Relaxed point defects in ZnInAlO4 (Cmcm)

Each is one defect in a periodic cell, named by the atoms that it adds and removes. Nearby atoms may have rearranged, and its site needn't be the most stable one. Unless it was free, the lattice is the bulk crystal's, which may come from another functional.

Fe in place of one Zn atom (Al12FeIn12O48Zn11, atomic moments summing to 3.8 μB), relaxed in r2SCAN:
84
Lattice="8.6564 -4.3984 0 0 8.7968 6.3475 0 -8.7968 6.3475" pbc="T T T"
O 4.421 -4.266 1.585
O 7.141 -4.255 1.585
Al 5.776 -3.075 1.585
Zn 2.883 -1.44 1.585
O 1.518 0.144 1.584
O 0 -2.12 3.033
O 5.763 -2.119 3.04
O 2.891 2.279 3.039
In 2.893 -4.394 3.17
In 0.002 -0.007 3.181
In 5.775 0 3.17
O 5.773 -6.674 3.307
O 2.883 -2.275 3.307
O 0 2.118 3.341
O 7.3 -8.923 4.75
Al 0.002 -5.705 4.733
O 1.36 -4.525 4.749
Zn 2.887 -7.346 4.754
Al 5.771 -5.713 4.759
O 4.415 -4.526 4.76
O 7.13 -4.529 4.76
Zn 5.773 -2.951 4.763
Zn 0.001 -2.947 4.76
Al 2.889 -1.313 4.759
O 1.529 -0.129 4.761
O 4.244 -0.126 4.759
O 7.3 -0.127 4.768
Zn 2.887 1.451 4.762
Al 0.002 3.091 4.784
Al 5.771 3.084 4.758
O 1.359 4.272 4.768
O 4.415 4.271 4.757
Zn 0.001 5.849 4.754
O 0 -6.678 6.175
O 5.774 -6.68 6.207
O 2.886 -2.28 6.207
O 0 2.112 6.219
O 5.772 2.122 6.21
O 2.882 6.522 6.21
In 5.775 -8.798 6.346
In 2.881 -4.399 6.347
In 0.001 -0.007 6.349
In 5.77 0.002 6.345
In 2.893 4.403 6.345
O 5.766 -10.916 6.477
O 2.892 -6.517 6.477
O 0.003 -2.124 6.486
O 5.772 -2.117 6.485
O 2.887 2.284 6.485
O 0.001 6.676 6.482
O 4.239 -8.666 7.932
O 7.296 -8.673 7.933
Al 2.884 -7.474 7.931
Fe 0.001 -5.928 7.932
Zn 5.772 -5.85 7.932
O 1.359 -4.275 7.933
O 4.414 -4.271 7.932
O 7.128 -4.273 7.932
Al -0.001 -3.102 7.932
Al 5.771 -3.086 7.932
Zn 2.885 -1.448 7.933
O 1.531 0.128 7.932
O 4.243 0.13 7.932
O 7.299 0.129 7.932
Al 2.886 1.316 7.932
Zn 0.004 2.953 7.932
Zn 5.774 2.956 7.932
O 1.362 4.529 7.931
Al 0.002 5.711 7.931
O 0.002 -2.124 9.377
O 5.771 -2.117 9.379
O 2.887 2.283 9.38
In 2.882 -4.4 9.518
In 0 -0.007 9.514
In 5.77 0.002 9.52
O 0.001 2.112 9.645
O 5.774 -6.679 9.658
O 2.887 -2.28 9.658
O 7.13 -4.529 11.103
Zn 5.772 -2.95 11.101
Al 2.888 -1.313 11.106
O 1.528 -0.13 11.103
O 4.244 -0.126 11.105
In 0.001 -0.007 12.683

Fe in place of one Zn atom (Al12FeIn12O48Zn11, charge +2, atomic moments summing to 1.9 μB), loosely relaxed in r2SCAN:
84
Lattice="8.6564 -4.3984 0 0 8.7968 6.3475 0 -8.7968 6.3475" pbc="T T T"
O 4.442 -4.27 1.584
O 7.186 -4.217 1.584
Al 5.775 -3.079 1.585
Zn 2.859 -1.455 1.585
O 1.504 0.171 1.584
O 0.023 -2.144 3.024
O 5.828 -2.115 3.037
O 2.862 2.272 3.04
In 2.907 -4.396 3.161
In 0.004 -0.049 3.165
In 5.708 -0.023 3.22
O 0.01 2.316 3.208
O 5.8 -6.682 3.304
O 2.912 -2.276 3.309
Zn 2.899 -7.348 4.739
Al 0.002 -5.637 4.719
O 7.157 -4.517 4.735
O 1.501 -0.119 4.735
O 7.284 -8.902 4.762
Zn 8.655 -7.33 4.756
Al 5.8 -5.725 4.757
O 1.375 -4.503 4.758
O 4.445 -4.537 4.752
Zn 5.762 -2.948 4.763
Al 2.858 -1.327 4.771
O 4.213 -0.139 4.79
O 7.285 -0.103 4.755
Zn 2.897 1.45 4.776
Zn 8.655 1.468 4.759
Al 5.799 3.07 4.762
Al 0.001 3.161 4.799
O 1.375 4.295 4.757
O 4.445 4.261 4.766
O 5.789 -6.703 6.218
O 2.817 -2.31 6.225
O 8.644 -2.278 6.177
O 5.798 2.114 6.214
O 2.911 6.521 6.208
In 5.709 -8.821 6.3
O 0.013 -6.481 6.31
In 2.94 -4.421 6.305
In 8.653 -4.395 6.351
In 5.762 -0.002 6.36
In 2.907 4.4 6.355
In 0.005 8.748 6.35
O 5.832 -10.913 6.48
O 2.865 -6.525 6.474
O 8.635 -6.531 6.492
O 5.739 -2.12 6.481
O 2.882 2.29 6.484
O 0.025 6.652 6.492
Fe 8.649 -10.212 7.933
O 7.414 -8.835 7.936
O 4.259 -8.67 7.932
Al 2.905 -7.48 7.931
Zn 5.777 -5.84 7.932
O 1.234 -4.443 7.931
O 4.389 -4.278 7.933
O 7.115 -4.271 7.932
Al 0 -3.079 7.931
Al 5.759 -3.08 7.932
Zn 2.903 -1.43 7.932
O 1.514 0.133 7.932
O 4.23 0.128 7.932
O 7.307 0.094 7.932
Al 2.878 1.321 7.931
Zn 0.013 2.923 7.933
Zn 5.769 2.947 7.933
O 1.368 4.5 7.932
Al 0.005 5.676 7.932
O 8.633 -6.532 9.371
O 5.737 -2.121 9.384
O 2.88 2.289 9.379
In 8.654 -4.395 9.513
In 5.763 -0.001 9.502
O 5.786 -6.702 9.647
In 2.94 -4.422 9.559
O 2.818 -2.309 9.64
O 8.643 -2.279 9.688
O 7.157 -4.519 11.129
Zn 5.766 -2.95 11.101
Al 2.86 -1.327 11.094
O 1.502 -0.119 11.128
O 4.216 -0.138 11.076

Fe in place of one Zn atom (Al12FeIn12O48Zn11, charge -2), loosely relaxed in r2SCAN:
84
Lattice="8.6564 -4.3984 0 0 8.7968 6.3475 0 -8.7968 6.3475" pbc="T T T"
O 4.33 -4.366 1.587
O 7.119 -4.098 1.585
Al 5.538 -3.137 1.586
Fe 7.51 -1.983 1.584
Zn 2.865 -1.408 1.588
O 1.54 0.117 1.585
O 0.024 -2.113 3.028
O 5.884 -2.082 2.956
O 2.9 2.281 3.057
In 2.815 -4.431 3.196
O 8.606 -2.262 3.228
In 0.029 0.026 3.177
In 5.754 0.082 3.174
O 5.798 -6.664 3.313
O 2.982 -2.291 3.288
Al 5.766 -5.677 4.748
O 4.422 -4.489 4.729
Zn 5.823 -2.932 4.736
Al 2.913 -1.318 4.738
Al 8.643 -1.322 4.689
O 4.258 -0.127 4.746
O 7.283 -0.131 4.748
O 1.342 4.269 4.744
Al 8.642 -10.118 4.833
O 7.283 -8.927 4.771
Zn 2.881 -7.36 4.756
Zn 8.638 -7.353 4.764
O 1.34 -4.529 4.779
O 7.139 -4.521 4.751
O 1.545 -0.153 4.75
Zn 2.88 1.435 4.762
Zn 8.636 1.442 4.755
Al 5.767 3.119 4.773
O 4.423 4.307 4.79
O 5.766 -6.618 6.207
O 2.917 -2.262 6.183
O 0.023 2.114 6.163
O 5.803 2.134 6.209
O 2.986 6.507 6.235
O 8.609 -11.057 6.296
In 0.03 -8.772 6.343
In 5.755 -8.714 6.347
In 0.009 -0.032 6.346
In 5.772 -0.004 6.347
In 2.815 4.366 6.326
In 2.885 -4.391 6.36
O 8.616 -6.564 6.508
O 2.899 -6.516 6.462
O 5.797 -2.122 6.474
O 2.904 2.25 6.487
O 0.032 6.684 6.49
O 5.891 -10.879 6.564
O 7.297 -8.76 7.933
O 4.227 -8.623 7.935
Al 2.839 -7.437 7.933
Zn 5.813 -5.798 7.934
O 4.447 -4.257 7.932
O 7.158 -4.232 7.936
O 1.518 -4.124 7.935
Al 0.037 -3.208 7.935
Al 5.783 -3.071 7.933
Zn 2.835 -1.495 7.934
Zn 8.637 -1.489 7.935
O 1.528 0.113 7.933
O 4.247 0.108 7.936
O 7.299 0.123 7.933
Al 2.893 1.283 7.933
Al 8.651 1.306 7.933
Zn 5.76 2.93 7.935
O 1.337 4.51 7.936
O 8.613 -6.563 9.36
O 5.793 -2.121 9.393
O 2.898 2.25 9.379
In 2.887 -4.39 9.508
In 0.01 -0.031 9.521
In 5.772 -0.003 9.521
O 5.765 -6.617 9.661
O 2.915 -2.261 9.686
O 0.022 2.114 9.708
O 7.14 -4.521 11.118
Zn 5.825 -2.931 11.131
Al 2.913 -1.317 11.132
O 1.544 -0.15 11.117
O 4.257 -0.124 11.124

Fe in place of one Zn atom (Al24FeIn24O96Zn23, charge +1, atomic moments summing to 4.8 μB), relaxed in r2SCAN:
168
Lattice="0 0 12.695 11.5418 0 6.3475 -2.8855 13.1952 6.3475" pbc="T T T"
O 1.513 0.144 1.587
O 2.856 2.285 3.034
O 0.003 2.174 3.247
O 1.361 4.27 4.747
Zn 2.901 1.451 4.766
Al 0.001 3.102 4.764
Zn 0.004 5.855 4.766
O -1.526 8.661 4.756
O -0.001 2.118 6.191
O 5.788 2.118 6.212
O 2.883 6.515 6.207
In -0.001 8.795 6.348
In 2.884 4.402 6.353
O 2.887 2.285 6.486
O 8.692 2.284 6.49
O 0.001 6.674 6.487
O 1.522 0.141 7.935
O 4.243 0.136 7.935
O 7.302 0.13 7.934
O 10.028 0.142 7.935
Al 2.886 1.319 7.936
Al 8.649 1.31 7.935
Zn -0.003 2.94 7.934
Zn 5.756 2.949 7.933
O 1.354 4.517 7.935
O 4.416 4.529 7.935
O 7.134 4.524 7.935
Al -0.001 5.708 7.935
Al 5.771 5.716 7.935
Zn 2.88 7.353 7.933
O -1.528 8.911 7.934
O 1.524 8.928 7.934
O 4.242 8.925 7.934
Al 2.884 10.111 7.934
Zn -0.001 11.744 7.933
O 2.887 2.285 9.387
O 8.692 2.285 9.38
O 0 6.674 9.382
O 5.779 6.677 9.385
O 2.884 11.075 9.385
In 2.884 4.402 9.516
In 8.625 4.397 9.537
In -0.001 8.795 9.52
In 5.767 8.801 9.522
In 2.888 13.19 9.521
O 8.67 6.505 9.646
O -0.001 2.118 9.677
O 5.789 2.118 9.656
O 2.884 6.516 9.66
O -0.009 10.918 9.656
Zn 8.646 1.45 11.111
Zn 2.9 1.452 11.109
Al 0.001 3.102 11.105
Al 5.77 3.078 11.108
O 1.36 4.27 11.122
O 4.417 4.267 11.102
O 7.125 4.264 11.115
O 10.183 4.271 11.094
Zn 0.002 5.855 11.103
Zn 5.774 5.85 11.108
Al 2.88 7.479 11.113
Al 8.659 7.475 11.102
O -1.526 8.66 11.112
O 1.524 8.666 11.111
O 4.241 8.66 11.113
O 7.3 8.657 11.104
Zn 2.889 10.239 11.108
Zn 8.656 10.23 11.103
Al -0.003 11.889 11.101
Al 5.773 11.884 11.112
O -1.364 13.084 11.089
O 1.355 13.072 11.106
O 4.417 13.072 11.11
O 5.754 2.117 12.559
O 0.002 2.174 12.622
O 2.866 6.507 12.567
O 8.655 6.508 12.552
O -0.007 10.932 12.555
O 5.778 10.917 12.559
In 2.915 4.398 12.68
In 8.657 4.396 12.699
In -0.001 8.814 12.694
In 5.772 8.796 12.694
In -2.886 13.194 12.693
In 2.883 13.192 12.695
In 8.656 13.164 12.697
O 2.856 2.286 12.839
O 8.656 2.281 12.833
O -0.001 6.683 12.829
O 5.761 6.673 12.832
O 2.885 11.077 12.83
O 8.657 11.057 12.834
O 4.238 0.128 14.282
O 7.297 0.133 14.282
O 10.017 0.134 14.282
Al 2.892 1.311 14.284
Al 8.655 1.314 14.283
Zn 5.775 2.946 14.282
Fe -0.006 3.014 14.282
O 1.303 4.478 14.282
O 4.403 4.526 14.282
O 7.123 4.524 14.282
O 10.186 4.518 14.282
Al 5.77 5.713 14.283
Al -0.001 5.753 14.282
Zn 8.654 7.338 14.28
Zn 2.89 7.366 14.281
O -1.529 8.93 14.281
O 1.525 8.931 14.282
O 4.243 8.929 14.282
O 7.296 8.911 14.282
Al 2.886 10.116 14.282
Al 8.655 10.089 14.282
Zn 5.765 11.743 14.282
Zn -0.004 11.758 14.281
O 8.656 2.281 15.733
O -0.002 6.683 15.735
O 5.76 6.673 15.733
O 2.884 11.077 15.734
O 8.656 11.056 15.731
In 2.915 4.398 15.884
In 8.657 4.396 15.865
In -0.002 8.814 15.869
In 5.772 8.795 15.87
In -2.886 13.194 15.871
In 2.883 13.192 15.869
In 8.656 13.163 15.867
O 5.754 2.117 16.004
O 2.867 6.507 15.996
O 8.656 6.508 16.01
O -0.007 10.933 16.007
O 5.779 10.917 16.004
O 7.125 4.264 17.449
O 7.135 13.08 17.438
Zn 8.647 1.449 17.455
Al 5.77 3.078 17.455
O 4.417 4.267 17.463
O 10.183 4.27 17.471
Zn 5.774 5.85 17.458
Al 2.88 7.48 17.45
Al 8.659 7.475 17.46
O 1.524 8.666 17.451
O 4.242 8.66 17.451
O 7.3 8.657 17.46
Zn 2.889 10.239 17.456
Zn 8.658 10.23 17.461
Al -0.003 11.889 17.461
Al 5.774 11.885 17.451
O -1.364 13.084 17.475
O 1.355 13.073 17.458
O 4.417 13.072 17.454
O 8.67 6.504 18.915
O -0.009 10.918 18.905
O 5.776 10.923 18.902
In 8.625 4.397 19.027
In 5.767 8.801 19.041
In 2.887 13.191 19.043
O 5.779 6.677 19.18
O 2.885 11.075 19.178
O 8.658 11.08 19.177
O 10.233 4.48 20.63
Zn 8.644 7.366 20.627
O 7.296 8.932 20.629
Al 8.654 10.116 20.629
Zn 5.766 11.749 20.629
O 8.657 11.08 22.082
O 5.776 10.923 22.356
O 7.136 13.08 23.822

Fe in place of one Zn atom (Al12FeIn12O48Zn11, charge +1, atomic moments summing to 4.8 μB), loosely relaxed in HSE06:
84
Lattice="8.6564 -4.3984 0 0 8.7968 6.3475 0 -8.7968 6.3475" pbc="T T T"
O 4.418 -4.269 1.584
O 7.148 -4.251 1.584
Al 5.765 -3.086 1.584
Zn 2.87 -1.456 1.585
O 1.52 0.144 1.584
O 0.012 -2.13 3.027
O 5.809 -2.105 3.024
O 2.867 2.288 3.026
In 2.888 -4.402 3.169
In 0.001 -0.031 3.166
In 5.735 -0.002 3.196
O 0.006 2.171 3.239
O 5.787 -6.689 3.313
O 2.901 -2.288 3.314
O 7.144 -4.522 4.744
O 1.515 -0.124 4.744
O 7.295 -0.136 4.743
O 1.364 4.262 4.744
O 7.295 -8.932 4.774
Zn 2.896 -7.349 4.753
Al 0.001 -5.701 4.759
Al 5.788 -5.72 4.757
O 1.364 -4.534 4.773
O 4.427 -4.535 4.752
Zn 0.001 -2.955 4.756
Zn 5.763 -2.95 4.755
Al 2.871 -1.323 4.764
O 4.232 -0.138 4.771
Zn 2.895 1.447 4.762
Al 0.001 3.095 4.759
Al 5.787 3.076 4.761
O 4.427 4.261 4.766
Zn 0.001 5.841 4.759
O 5.778 -6.69 6.211
O 2.853 -2.296 6.214
O 8.651 -2.286 6.186
O 5.786 2.107 6.206
O 2.901 6.509 6.203
In 5.735 -8.798 6.321
O 0.007 -6.626 6.28
In 2.92 -4.401 6.323
In 0.001 0.007 6.348
In 5.773 -0.003 6.35
In 2.888 4.395 6.348
In 0.001 8.766 6.35
O 5.809 -10.902 6.492
O 2.869 -6.509 6.489
O 8.648 -6.506 6.479
O 5.755 -2.115 6.481
O 2.886 2.288 6.483
O 0.013 6.666 6.487
Fe 8.647 -10.183 7.933
O 4.254 -8.669 7.932
O 7.35 -8.715 7.932
Al 2.898 -7.485 7.931
Zn 5.774 -5.835 7.933
O 1.3 -4.324 7.932
O 4.4 -4.266 7.932
O 7.126 -4.261 7.932
Al 5.767 -3.075 7.932
Al 0.002 -3.039 7.931
Zn 2.904 -1.433 7.932
O 1.523 0.137 7.932
O 4.244 0.135 7.932
O 7.301 0.114 7.932
Al 2.886 1.322 7.931
Zn 0.01 2.938 7.933
Zn 5.77 2.947 7.933
O 1.365 4.518 7.932
Al 0.002 5.697 7.931
O 8.646 -6.506 9.383
O 5.754 -2.114 9.383
O 2.885 2.288 9.379
In 2.92 -4.401 9.54
In 0.002 0.007 9.517
In 5.773 -0.003 9.514
O 5.777 -6.691 9.655
O 2.854 -2.296 9.651
O 8.651 -2.286 9.68
O 7.144 -4.523 11.12
Zn 5.764 -2.951 11.108
Al 2.871 -1.323 11.1
O 1.515 -0.124 11.121
O 4.232 -0.138 11.093

Fe in place of one Zn atom (Al12FeIn12O48Zn11, atomic moments summing to 3.8 μB), relaxed in HSE06:
84
Lattice="8.6564 -4.3984 0 0 8.7968 6.3475 0 -8.7968 6.3475" pbc="T T T"
O 4.418 -4.264 1.584
O 7.139 -4.248 1.584
Al 5.771 -3.071 1.584
Zn 2.885 -1.439 1.585
O 1.518 0.15 1.584
O 0.001 -2.113 3.03
O 5.766 -2.11 3.035
O 2.889 2.288 3.034
In 2.889 -4.395 3.171
In 0.001 -0.007 3.18
In 5.774 0.001 3.169
O 5.772 -6.681 3.311
O 2.885 -2.282 3.31
O 0 2.108 3.35
Al 0.001 -5.713 4.731
O 7.298 -8.929 4.751
Zn 2.887 -7.349 4.755
Al 5.77 -5.716 4.76
O 1.359 -4.531 4.752
O 4.413 -4.529 4.759
O 7.13 -4.533 4.761
Zn 0.001 -2.951 4.759
Zn 5.772 -2.952 4.761
Al 2.89 -1.318 4.759
O 1.529 -0.135 4.76
O 4.247 -0.13 4.759
O 7.298 -0.132 4.766
Zn 2.887 1.447 4.76
Al 0.001 3.084 4.787
Al 5.77 3.08 4.759
O 1.36 4.266 4.765
O 4.412 4.267 4.759
Zn 0.002 5.846 4.755
O -0.001 -6.689 6.168
O 5.772 -6.686 6.204
O 2.889 -2.286 6.204
O 0 2.105 6.22
O 5.772 2.116 6.208
O 2.884 6.515 6.208
In 5.773 -8.796 6.348
In 2.884 -4.396 6.346
In 0.001 -0.007 6.349
In 5.77 0.001 6.349
In 2.889 4.403 6.347
O 5.768 -10.908 6.481
O 2.89 -6.509 6.482
O 0.003 -2.119 6.487
O 5.773 -2.111 6.486
O 2.887 2.289 6.486
O 0.001 6.684 6.484
O 4.241 -8.663 7.932
O 7.292 -8.664 7.932
Al 2.887 -7.471 7.931
Fe 0.001 -5.919 7.932
Zn 5.773 -5.849 7.933
O 1.365 -4.267 7.931
O 4.415 -4.268 7.932
O 7.128 -4.27 7.932
Al 0.001 -3.096 7.931
Al 5.772 -3.08 7.932
Zn 2.886 -1.449 7.933
O 1.529 0.129 7.932
O 4.243 0.134 7.931
O 7.3 0.136 7.932
Al 2.884 1.319 7.931
Zn 0.003 2.956 7.933
Zn 5.774 2.957 7.933
O 1.362 4.534 7.932
Al 0.002 5.718 7.931
O 0.002 -2.118 9.375
O 5.772 -2.111 9.377
O 2.886 2.289 9.377
In 2.884 -4.396 9.517
In 0.001 -0.006 9.515
In 5.77 0.002 9.514
O 0.001 2.105 9.645
O 5.772 -6.686 9.662
O 2.89 -2.287 9.661
O 7.13 -4.533 11.104
Zn 5.771 -2.952 11.102
Al 2.89 -1.318 11.106
O 1.529 -0.135 11.104
O 4.247 -0.13 11.106
In 0.002 -0.008 12.684

Fe in place of one Zn atom (Al12FeIn12O48Zn11, charge +2, atomic moments summing to 1.9 μB), relaxed in HSE06:
84
Lattice="8.6564 -4.3984 0 0 8.7968 6.3475 0 -8.7968 6.3475" pbc="T T T"
O 4.438 -4.264 1.584
O 7.187 -4.21 1.584
Al 5.773 -3.072 1.584
Zn 2.859 -1.457 1.586
O 1.502 0.173 1.584
O 0.019 -2.144 3.021
O 5.815 -2.108 3.035
O 2.87 2.278 3.038
In 2.901 -4.398 3.159
In 0.004 -0.056 3.163
In 5.702 -0.022 3.221
O 0.008 2.337 3.194
O 5.797 -6.69 3.307
O 2.906 -2.283 3.314
Zn 2.898 -7.354 4.738
Al 0.002 -5.637 4.723
O 7.161 -4.524 4.732
O 1.497 -0.125 4.733
O 7.28 -8.906 4.763
Al 5.802 -5.732 4.757
O 1.378 -4.508 4.76
O 4.444 -4.546 4.75
Zn 5.762 -2.956 4.762
Zn 0 -2.936 4.76
Al 2.855 -1.335 4.774
O 4.214 -0.148 4.79
O 7.28 -0.109 4.754
Zn 2.897 1.442 4.776
Al 5.802 3.064 4.764
Al 0.001 3.159 4.795
O 1.378 4.288 4.755
O 4.444 4.251 4.767
Zn 0 5.86 4.754
O 5.795 -6.71 6.217
O 2.82 -2.318 6.225
O 8.647 -2.284 6.17
O 5.795 2.107 6.214
O 2.905 6.514 6.205
In 5.703 -8.819 6.297
O 0.01 -6.459 6.324
In 2.945 -4.422 6.302
In 8.655 -4.392 6.349
In 5.768 -0.004 6.361
In 2.901 4.399 6.356
In 0.004 8.739 6.353
O 5.817 -10.905 6.48
O 2.872 -6.519 6.476
O 8.64 -6.518 6.493
O 5.741 -2.118 6.481
O 2.886 2.293 6.485
O 0.02 6.652 6.494
Fe 8.649 -10.188 7.933
O 7.425 -8.829 7.933
O 4.258 -8.668 7.932
Al 2.904 -7.475 7.931
Zn 5.78 -5.836 7.934
O 1.223 -4.439 7.93
O 4.386 -4.274 7.932
O 7.12 -4.261 7.932
Al 0.001 -3.062 7.931
Al 5.758 -3.076 7.932
Zn 2.908 -1.428 7.933
O 1.513 0.143 7.932
O 4.237 0.133 7.932
O 7.303 0.096 7.932
Al 2.882 1.326 7.931
Zn 0.015 2.926 7.933
Zn 5.762 2.95 7.934
O 1.371 4.505 7.932
Al 0.003 5.675 7.931
O 8.639 -6.518 9.369
O 5.74 -2.117 9.382
O 2.885 2.293 9.376
In 8.655 -4.393 9.515
In 5.768 -0.004 9.503
In 2.946 -4.423 9.561
O 2.821 -2.318 9.641
O 5.793 -6.71 9.651
O 8.647 -2.285 9.696
O 7.162 -4.524 11.132
Zn 5.764 -2.957 11.101
Al 2.856 -1.334 11.092
O 1.498 -0.125 11.132
O 4.215 -0.147 11.075
